Relaxed structures from a DFT study of CH2C(C)CH adsorbed on Ru(0001) precovered with 3.9 CN per nm²

They can include metastable forms and reference structures, such as a clean host or a free molecule. Learned potentials proposed many of the starting structures, and made any amorphous part.

A slab (C8H3N4Ru64), relaxed in rev-vdW-DF2 with the first 32 atoms held:
79
Lattice="10.8425 0 0 -5.4212 9.3898 0 0 0 22.5" pbc="T T F"
Ru 0 1.565 6
Ru 2.711 1.565 6
Ru 5.421 1.565 6
Ru 8.132 1.565 6
Ru -1.355 3.912 6
Ru 1.355 3.912 6
Ru 4.066 3.912 6
Ru 6.777 3.912 6
Ru -2.711 6.26 6
Ru 0 6.26 6
Ru 2.711 6.26 6
Ru 5.421 6.26 6
Ru -4.066 8.607 6
Ru -1.355 8.607 6
Ru 1.355 8.607 6
Ru 4.066 8.607 6
Ru 1.355 0.783 8.138
Ru 4.066 0.783 8.138
Ru 6.777 0.783 8.138
Ru 9.487 0.783 8.138
Ru 0 3.13 8.138
Ru 2.711 3.13 8.138
Ru 5.421 3.13 8.138
Ru 8.132 3.13 8.138
Ru -1.355 5.477 8.138
Ru 1.355 5.477 8.138
Ru 4.066 5.477 8.138
Ru 6.777 5.477 8.138
Ru -2.711 7.825 8.138
Ru 0 7.825 8.138
Ru 2.711 7.825 8.138
Ru 5.421 7.825 8.138
Ru 5.439 6.26 10.232
Ru -4.056 8.604 10.248
Ru 1.353 8.598 10.226
Ru 8.12 1.546 10.289
Ru 0.009 1.554 10.267
Ru 2.71 1.575 10.254
Ru 5.444 1.553 10.287
Ru -1.361 3.916 10.253
Ru 1.362 3.92 10.268
Ru 4.063 3.918 10.28
Ru 6.777 3.911 10.263
Ru -2.704 6.273 10.254
Ru 0.003 6.257 10.267
Ru 2.728 6.263 10.29
Ru -1.337 8.613 10.26
Ru 4.059 8.59 10.291
Ru 1.348 0.741 12.343
Ru 4.024 0.753 12.331
Ru 9.523 0.787 12.327
Ru -0.014 3.111 12.322
Ru 5.435 3.149 12.331
Ru 8.142 3.151 12.341
Ru 1.352 5.464 12.322
Ru -2.68 7.82 12.303
Ru -0.034 7.775 12.327
Ru 2.69 3.138 12.36
Ru -1.374 5.504 12.367
Ru 6.824 5.457 12.356
Ru 5.416 7.905 12.408
Ru 3.983 5.423 12.462
Ru 2.74 7.789 12.488
Ru 6.773 0.841 12.557
C 5.602 6.251 13.609
C 1.29 8.685 13.746
C 2.676 1.79 13.814
C -1.321 4.172 13.835
C 6.302 2.075 14.023
C 4.111 7.893 14.061
N 2.722 0.636 14.253
N -1.244 3.021 14.27
N 1.097 7.57 14.266
C 4.408 6.47 14.379
C 3.578 5.383 14.731
N 5.827 2.896 14.752
H 4.013 8.634 14.865
H 4.055 4.455 15.054
H 2.562 5.585 15.076

A slab (C8H3N4Ru64), relaxed in rev-vdW-DF2 with the first 32 atoms held:
79
Lattice="10.8425 0 0 -5.4212 9.3898 0 0 0 22.5" pbc="T T F"
Ru 0 1.565 6
Ru 2.711 1.565 6
Ru 5.421 1.565 6
Ru 8.132 1.565 6
Ru -1.355 3.912 6
Ru 1.355 3.912 6
Ru 4.066 3.912 6
Ru 6.777 3.912 6
Ru -2.711 6.26 6
Ru 0 6.26 6
Ru 2.711 6.26 6
Ru 5.421 6.26 6
Ru -4.066 8.607 6
Ru -1.355 8.607 6
Ru 1.355 8.607 6
Ru 4.066 8.607 6
Ru 1.355 0.783 8.138
Ru 4.066 0.783 8.138
Ru 6.777 0.783 8.138
Ru 9.487 0.783 8.138
Ru 0 3.13 8.138
Ru 2.711 3.13 8.138
Ru 5.421 3.13 8.138
Ru 8.132 3.13 8.138
Ru -1.355 5.477 8.138
Ru 1.355 5.477 8.138
Ru 4.066 5.477 8.138
Ru 6.777 5.477 8.138
Ru -2.711 7.825 8.138
Ru 0 7.825 8.138
Ru 2.711 7.825 8.138
Ru 5.421 7.825 8.138
Ru -1.34 3.902 10.227
Ru 1.336 3.947 10.237
Ru 4.068 8.6 10.239
Ru 0.001 1.569 10.265
Ru 2.703 1.567 10.275
Ru 5.429 1.57 10.256
Ru 8.139 1.572 10.272
Ru 4.066 3.91 10.274
Ru 6.792 3.924 10.294
Ru -2.696 6.249 10.293
Ru -0.006 6.25 10.287
Ru 2.723 6.244 10.271
Ru 5.43 6.26 10.257
Ru -4.062 8.614 10.263
Ru -1.356 8.599 10.271
Ru 1.357 8.607 10.261
Ru 1.336 0.772 12.325
Ru 4.081 0.795 12.331
Ru 6.787 0.77 12.343
Ru 5.43 3.082 12.338
Ru 1.39 5.463 12.318
Ru 4.076 5.471 12.348
Ru 0.029 7.817 12.337
Ru 2.721 7.8 12.32
Ru -2.696 7.872 12.343
Ru 5.423 7.878 12.341
Ru 9.521 0.803 12.366
Ru 0.095 3.062 12.411
Ru 2.682 3.143 12.356
Ru 8.064 3.076 12.446
Ru 6.725 5.476 12.356
Ru -1.36 5.555 12.514
C -1.218 3.963 13.608
C 5.38 6.584 13.826
C 1.42 8.82 13.82
C 3.75 2.488 13.869
C -1.848 6.748 14.016
C -0.708 1.777 14.05
N 5.427 5.451 14.304
N 1.459 7.681 14.281
N 4.716 1.936 14.365
C 9.15 2.86 14.378
C 7.79 2.793 14.737
N -2.298 7.627 14.698
H -0.071 1.371 14.848
H 7.278 3.709 15.044
H 7.355 1.853 15.075

A slab (C8H3N4Ru64), relaxed in rev-vdW-DF2 with the first 32 atoms held:
79
Lattice="10.8425 0 0 -5.4212 9.3898 0 0 0 22.5" pbc="T T F"
Ru 0 1.565 6
Ru 2.711 1.565 6
Ru 5.421 1.565 6
Ru 8.132 1.565 6
Ru -1.355 3.912 6
Ru 1.355 3.912 6
Ru 4.066 3.912 6
Ru 6.777 3.912 6
Ru -2.711 6.26 6
Ru 0 6.26 6
Ru 2.711 6.26 6
Ru 5.421 6.26 6
Ru -4.066 8.607 6
Ru -1.355 8.607 6
Ru 1.355 8.607 6
Ru 4.066 8.607 6
Ru 1.355 0.783 8.138
Ru 4.066 0.783 8.138
Ru 6.777 0.783 8.138
Ru 9.487 0.783 8.138
Ru 0 3.13 8.138
Ru 2.711 3.13 8.138
Ru 5.421 3.13 8.138
Ru 8.132 3.13 8.138
Ru -1.355 5.477 8.138
Ru 1.355 5.477 8.138
Ru 4.066 5.477 8.138
Ru 6.777 5.477 8.138
Ru -2.711 7.825 8.138
Ru 0 7.825 8.138
Ru 2.711 7.825 8.138
Ru 5.421 7.825 8.138
Ru -1.337 3.909 10.248
Ru 5.419 6.259 10.245
Ru 1.366 8.605 10.239
Ru 4.066 8.597 10.231
Ru 5.425 1.549 10.295
Ru -0.012 1.558 10.272
Ru 2.712 1.574 10.259
Ru 8.14 1.565 10.275
Ru 1.35 3.932 10.253
Ru 4.066 3.908 10.264
Ru 6.777 3.914 10.275
Ru -2.708 6.244 10.267
Ru -0.011 6.259 10.303
Ru 2.701 6.258 10.281
Ru -4.068 8.613 10.261
Ru -1.343 8.597 10.265
Ru 1.378 0.761 12.341
Ru 6.777 0.765 12.331
Ru 5.412 3.112 12.308
Ru 1.401 5.445 12.327
Ru 4.047 5.449 12.342
Ru 6.71 5.462 12.336
Ru -2.741 7.777 12.315
Ru 2.727 7.84 12.326
Ru 5.413 7.856 12.337
Ru 4.045 0.788 12.353
Ru 9.518 0.791 12.382
Ru 0.066 3.059 12.421
Ru 8.032 3.062 12.427
Ru 2.694 3.171 12.371
Ru -1.415 5.516 12.468
Ru -0.01 7.809 12.534
C -1.262 3.948 13.594
C 2.733 1.864 13.841
C 5.354 6.547 13.812
C 1.302 8.519 13.815
C -1.282 7.214 13.884
C -0.762 1.823 14.059
N 2.694 0.734 14.321
N 5.396 5.394 14.254
C 9.064 2.868 14.375
N -2.287 6.778 14.422
N 2.257 8.892 14.476
C 7.696 2.811 14.712
H -0.113 1.426 14.851
H 7.192 3.733 15.011
H 7.279 1.871 15.074

A slab (C8H3N4Ru64), relaxed in rev-vdW-DF2 with the first 32 atoms held:
79
Lattice="10.8425 0 0 -5.4212 9.3898 0 0 0 22.5" pbc="T T F"
Ru 0 1.565 6
Ru 2.711 1.565 6
Ru 5.421 1.565 6
Ru 8.132 1.565 6
Ru -1.355 3.912 6
Ru 1.355 3.912 6
Ru 4.066 3.912 6
Ru 6.777 3.912 6
Ru -2.711 6.26 6
Ru 0 6.26 6
Ru 2.711 6.26 6
Ru 5.421 6.26 6
Ru -4.066 8.607 6
Ru -1.355 8.607 6
Ru 1.355 8.607 6
Ru 4.066 8.607 6
Ru 1.355 0.783 8.138
Ru 4.066 0.783 8.138
Ru 6.777 0.783 8.138
Ru 9.487 0.783 8.138
Ru 0 3.13 8.138
Ru 2.711 3.13 8.138
Ru 5.421 3.13 8.138
Ru 8.132 3.13 8.138
Ru -1.355 5.477 8.138
Ru 1.355 5.477 8.138
Ru 4.066 5.477 8.138
Ru 6.777 5.477 8.138
Ru -2.711 7.825 8.138
Ru 0 7.825 8.138
Ru 2.711 7.825 8.138
Ru 5.421 7.825 8.138
Ru 1.379 3.923 10.237
Ru 5.439 6.26 10.247
Ru 1.36 8.604 10.25
Ru 0.011 1.545 10.273
Ru 2.703 1.568 10.276
Ru 5.421 1.564 10.257
Ru 8.129 1.554 10.263
Ru -1.358 3.913 10.267
Ru 4.074 3.916 10.259
Ru 6.774 3.92 10.267
Ru -2.712 6.249 10.275
Ru 0.01 6.253 10.266
Ru 2.728 6.254 10.277
Ru -4.061 8.596 10.265
Ru -1.347 8.614 10.264
Ru 4.069 8.586 10.269
Ru 6.769 0.743 12.328
Ru 4.067 0.766 12.34
Ru 9.445 0.788 12.343
Ru -0.009 3.131 12.31
Ru 5.421 3.12 12.35
Ru 8.115 3.139 12.341
Ru -2.717 7.823 12.306
Ru -0.007 7.813 12.331
Ru 1.349 0.735 12.36
Ru 2.682 3.115 12.368
Ru 3.978 5.409 12.449
Ru 6.83 5.422 12.396
Ru -1.406 5.5 12.356
Ru 1.353 5.461 12.361
Ru 2.751 7.819 12.379
Ru 5.403 7.92 12.43
C 5.583 6.271 13.607
C 5.477 1.801 13.825
C -1.104 2.524 13.844
C 0.192 6.138 13.816
C 2.288 1.971 13.963
C 3.94 7.81 14.062
N 5.532 0.669 14.298
N -0.833 6.669 14.255
N 8.805 1.931 14.356
C 4.373 6.42 14.371
N 1.887 1.04 14.613
C 3.633 5.278 14.738
H 3.905 8.571 14.852
H 4.174 4.383 15.047
H 2.607 5.387 15.091

A slab (C8H3N4Ru64), relaxed in rev-vdW-DF2 with the first 32 atoms held:
79
Lattice="10.8425 0 0 -5.4212 9.3898 0 0 0 22.5" pbc="T T F"
Ru 0 1.565 6
Ru 2.711 1.565 6
Ru 5.421 1.565 6
Ru 8.132 1.565 6
Ru -1.355 3.912 6
Ru 1.355 3.912 6
Ru 4.066 3.912 6
Ru 6.777 3.912 6
Ru -2.711 6.26 6
Ru 0 6.26 6
Ru 2.711 6.26 6
Ru 5.421 6.26 6
Ru -4.066 8.607 6
Ru -1.355 8.607 6
Ru 1.355 8.607 6
Ru 4.066 8.607 6
Ru 1.355 0.783 8.138
Ru 4.066 0.783 8.138
Ru 6.777 0.783 8.138
Ru 9.487 0.783 8.138
Ru 0 3.13 8.138
Ru 2.711 3.13 8.138
Ru 5.421 3.13 8.138
Ru 8.132 3.13 8.138
Ru -1.355 5.477 8.138
Ru 1.355 5.477 8.138
Ru 4.066 5.477 8.138
Ru 6.777 5.477 8.138
Ru -2.711 7.825 8.138
Ru 0 7.825 8.138
Ru 2.711 7.825 8.138
Ru 5.421 7.825 8.138
Ru 8.146 1.577 10.25
Ru 1.366 8.602 10.249
Ru 4.066 8.619 10.234
Ru 0.009 1.547 10.275
Ru 2.719 1.545 10.273
Ru 5.42 1.56 10.278
Ru -1.345 3.911 10.272
Ru 1.359 3.916 10.278
Ru 4.067 3.919 10.266
Ru 6.782 3.904 10.268
Ru 0.006 6.239 10.264
Ru -2.696 6.268 10.284
Ru 2.71 6.269 10.269
Ru 5.416 6.263 10.269
Ru -4.058 8.585 10.258
Ru -1.368 8.605 10.265
Ru 9.473 0.743 12.343
Ru 6.801 0.765 12.325
Ru 0.022 3.116 12.343
Ru 2.722 3.134 12.335
Ru 5.411 3.103 12.338
Ru 6.832 5.476 12.336
Ru 2.74 7.821 12.303
Ru 0.032 7.916 12.323
Ru 4.092 0.74 12.353
Ru 1.36 0.797 12.364
Ru 8.137 3.167 12.367
Ru -1.394 5.427 12.387
Ru 1.38 5.49 12.412
Ru 4.031 5.501 12.379
Ru 5.398 7.833 12.35
Ru -2.704 7.788 12.547
C -0.035 6.287 13.574
C 8.115 1.814 13.814
C 4.092 4.165 13.837
C 6.423 7.139 13.862
C -1.241 8.357 13.95
C 0.93 1.869 13.985
N 8.135 0.659 14.25
N 4.225 3.041 14.315
N -3.48 6.473 14.309
N 0.5 2.782 14.637
C -0.466 7.25 14.604
H -1.447 9.201 14.64
C -0.112 7.213 15.916
H 0.488 6.39 16.304
H -0.435 7.996 16.603
